Relaxed crystal structures

LaInGa2O6 (P-31m), relaxed in r2SCAN:
{"group": "P-31m", "cell": {"a": 5.169, "c": 5.894}, "sites": [["La", "1a", 0, 0, 0], ["In", "1b", 0, 0, 0.5], ["Ga", "2d", "1/3", "2/3", 0.5], ["O", "6k", 0.3484, 0, 0.3081]]}

LaInGa2O6 (C2/c), relaxed in r2SCAN:
{"group": "C2/c", "cell": {"a": 10.435, "b": 9.246, "c": 5.698, "beta": 104.48}, "sites": [["La", "4e", 0, 0.3233, 0.25], ["In", "4e", 0, 0.9095, 0.25], ["Ga", "8f", 0.2866, 0.0978, 0.2217], ["O", "8f", 0.1054, 0.0946, 0.1317], ["O", "8f", 0.369, 0.2621, 0.3573], ["O", "8f", 0.3592, 0.0326, 0.9753]]}

LaInGa2O6 (Ibca), relaxed in r2SCAN:
{"group": "Ibca", "cell": {"a": 12.831, "b": 12.691, "c": 12.465}, "sites": [["La", "8c", 0.1235, 0, 0.25], ["La", "8d", 0.25, 0.128, 0], ["In", "8e", 0, 0.25, 0.1281], ["In", "8a", 0, 0, 0], ["Ga", "8b", 0.25, 0.25, 0.25], ["Ga", "8c", 0.3709, 0, 0.25], ["Ga", "8d", 0.25, 0.3738, 0], ["Ga", "8e", 0, 0.25, 0.3735], ["O", "16f", -0.0354, 0.0614, 0.1556], ["O", "16f", 0.1541, -0.0333, 0.057], ["O", "16f", 0.0534, 0.1612, -0.0207], ["O", "16f", 0.2026, 0.2825, 0.1044], ["O", "16f", 0.0963, 0.2038, 0.271], ["O", "16f", 0.28, 0.1019, 0.1978]]}

LaInGa2O6 (Pmc21), relaxed in r2SCAN:
{"group": "Pmc2_1", "cell": {"a": 7.789, "b": 5.309, "c": 5.448}, "sites": [["La", "2a", 0, 0.7367, 0.04], ["In", "2b", 0.5, 0.7654, 0.9421], ["Ga", "4c", 0.2628, 0.2576, -0.0032], ["O", "2a", 0, 0.8235, 0.4889], ["O", "2b", 0.5, 0.6273, 0.5545], ["O", "4c", 0.2104, 0.4547, 0.2924], ["O", "4c", 0.3174, 0.05, 0.6953]]}

LaInGa2O6 (Pbca), relaxed in r2SCAN:
{"group": "Pbca", "cell": {"a": 20.267, "b": 9.272, "c": 5.648}, "sites": [["In", "8c", 0.374, 0.6589, 0.8615], ["La", "8c", 0.3758, 0.4249, 0.3695], ["Ga", "8c", 0.2671, 0.3486, -0.0489], ["Ga", "8c", 0.4824, 0.3482, 0.8003], ["O", "8c", 0.1782, 0.3444, 0.0182], ["O", "8c", 0.3088, 0.5142, 0.0388], ["O", "8c", 0.3055, 0.2783, 0.6778], ["O", "8c", 0.5724, 0.3443, 0.804], ["O", "8c", 0.4405, 0.5116, 0.7012], ["O", "8c", 0.4456, 0.2175, 0.5805]]}

LuInGa2O6 (Pbca), relaxed in r2SCAN:
{"group": "Pbca", "cell": {"a": 19.758, "b": 9.202, "c": 5.717}, "sites": [["In", "8c", 0.376, 0.6568, 0.8452], ["Lu", "8c", 0.3795, 0.4605, 0.3396], ["Ga", "8c", 0.27, 0.3424, 0.0202], ["Ga", "8c", 0.4738, 0.3389, 0.8158], ["O", "8c", 0.1765, 0.3465, 0.0104], ["O", "8c", 0.3137, 0.5171, 0.0368], ["O", "8c", 0.304, 0.2129, 0.8122], ["O", "8c", 0.5677, 0.341, 0.8194], ["O", "8c", 0.4323, 0.491, 0.6735], ["O", "8c", 0.4467, 0.1826, 0.6263]]}

LaInGa2O6 (Pbcn), relaxed in r2SCAN:
{"group": "Pbcn", "cell": {"a": 10.167, "b": 9.289, "c": 5.583}, "sites": [["La", "4c", 0, 0.3276, 0.25], ["In", "4c", 0, 0.0918, 0.75], ["Ga", "8d", 0.2177, 0.4008, 0.8308], ["O", "8d", 0.3936, 0.406, 0.9048], ["O", "8d", 0.1326, 0.2363, 0.9212], ["O", "8d", 0.1399, 0.47, 0.5551]]}

LaInGa2O6 (Pnma), relaxed in r2SCAN:
{"group": "Pnma", "cell": {"a": 9.541, "b": 9.108, "c": 11.147}, "sites": [["La", "8d", 0.7575, 0.5516, 0.6566], ["In", "4c", 0.41, 0.25, 0.1058], ["Ga", "8d", 0.4176, 0.5885, 0.1001], ["In", "4c", 0.4362, 0.25, 0.6285], ["Ga", "8d", 0.4372, 0.5882, 0.6053], ["O", "4c", 0.1898, 0.25, 0.1645], ["O", "8d", 0.2063, 0.5652, 0.1453], ["O", "4c", 0.1257, 0.25, 0.4738], ["O", "8d", 0.11, 0.5745, 0.4824], ["O", "4c", 0.5388, 0.25, 0.7996], ["O", "8d", 0.5248, 0.5666, 0.78], ["O", "4c", 0.4214, 0.25, 0.4165], ["O", "8d", 0.4244, 0.579, 0.4324]]}

LaInGa2O6 (P212121), relaxed in r2SCAN:
{"group": "P2_12_12_1", "cell": {"a": 9.555, "b": 9.145, "c": 11.012}, "sites": [["La", "4a", 0.7555, 0.9082, 0.4024], ["La", "4a", 0.7523, 0.2944, 0.3987], ["In", "4a", 0.4216, 0.2476, 0.8664], ["Ga", "4a", 0.4189, 0.5846, 0.8565], ["Ga", "4a", 0.4208, 0.9126, 0.8474], ["In", "4a", 0.4214, 0.2493, 0.3501], ["Ga", "4a", 0.4488, 0.5844, 0.3604], ["Ga", "4a", 0.4187, 0.9119, 0.377], ["O", "4a", 0.1969, 0.2558, 0.9073], ["O", "4a", 0.2139, 0.5763, 0.9081], ["O", "4a", 0.2129, 0.9263, 0.9068], ["O", "4a", 0.1236, 0.2557, 0.2407], ["O", "4a", 0.1145, 0.5859, 0.227], ["O", "4a", 0.1078, 0.9265, 0.2324], ["O", "4a", 0.5271, 0.2517, 0.5367], ["O", "4a", 0.5079, 0.5648, 0.5324], ["O", "4a", 0.529, 0.9343, 0.5268], ["O", "4a", 0.4297, 0.2535, 0.1582], ["O", "4a", 0.4073, 0.5966, 0.1832], ["O", "4a", 0.4258, 0.9272, 0.1961]]}

LaLuGa2O6 (C2/c), relaxed in r2SCAN:
{"group": "C2/c", "cell": {"a": 10.462, "b": 9.361, "c": 5.754, "beta": 104.37}, "sites": [["La", "4e", 0, 0.3238, 0.25], ["Lu", "4e", 0, 0.9079, 0.25], ["Ga", "8f", 0.2875, 0.0971, 0.2269], ["O", "8f", 0.1073, 0.0987, 0.1337], ["O", "8f", 0.372, 0.258, 0.3595], ["O", "8f", 0.3582, 0.033, 0.9782]]}

LaLuGa2O6 (Ibca), relaxed in r2SCAN:
{"group": "Ibca", "cell": {"a": 12.761, "b": 12.705, "c": 12.626}, "sites": [["La", "8c", 0.1264, 0, 0.25], ["La", "8d", 0.25, 0.1275, 0], ["Lu", "8e", 0, 0.25, 0.1278], ["Lu", "8a", 0, 0, 0], ["Ga", "8b", 0.25, 0.25, 0.25], ["Ga", "8c", 0.3734, 0, 0.25], ["Ga", "8d", 0.25, 0.3713, 0], ["Ga", "8e", 0, 0.25, 0.3725], ["O", "16f", -0.0329, 0.0642, 0.1576], ["O", "16f", 0.1563, -0.0344, 0.0583], ["O", "16f", 0.0549, 0.1604, -0.0254], ["O", "16f", 0.1958, 0.2812, 0.1031], ["O", "16f", 0.0993, 0.2036, 0.2737], ["O", "16f", 0.2816, 0.102, 0.198]]}

LaInGa2O6 (C2/c), relaxed in r2SCAN+rVV10:
{"group": "C2/c", "cell": {"a": 10.401, "b": 9.2, "c": 5.683, "beta": 104.41}, "sites": [["La", "4e", 0, 0.3237, 0.25], ["In", "4e", 0, 0.9097, 0.25], ["Ga", "8f", 0.2863, 0.0983, 0.2226], ["O", "8f", 0.1051, 0.0951, 0.1317], ["O", "8f", 0.3676, 0.2638, 0.3579], ["O", "8f", 0.3596, 0.0327, 0.9763]]}

LaInGa2O6 (Ibca), relaxed in r2SCAN+rVV10:
{"group": "Ibca", "cell": {"a": 12.774, "b": 12.645, "c": 12.442}, "sites": [["La", "8c", 0.1235, 0, 0.25], ["La", "8d", 0.25, 0.1278, 0], ["In", "8e", 0, 0.25, 0.128], ["In", "8a", 0, 0, 0], ["Ga", "8b", 0.25, 0.25, 0.25], ["Ga", "8c", 0.3711, 0, 0.25], ["Ga", "8d", 0.25, 0.3734, 0], ["Ga", "8e", 0, 0.25, 0.3735], ["O", "16f", -0.0354, 0.0622, 0.1555], ["O", "16f", 0.154, -0.0337, 0.0575], ["O", "16f", 0.0538, 0.1611, -0.0209], ["O", "16f", 0.2012, 0.2826, 0.1045], ["O", "16f", 0.0966, 0.2034, 0.2714], ["O", "16f", 0.2803, 0.1021, 0.1973]]}
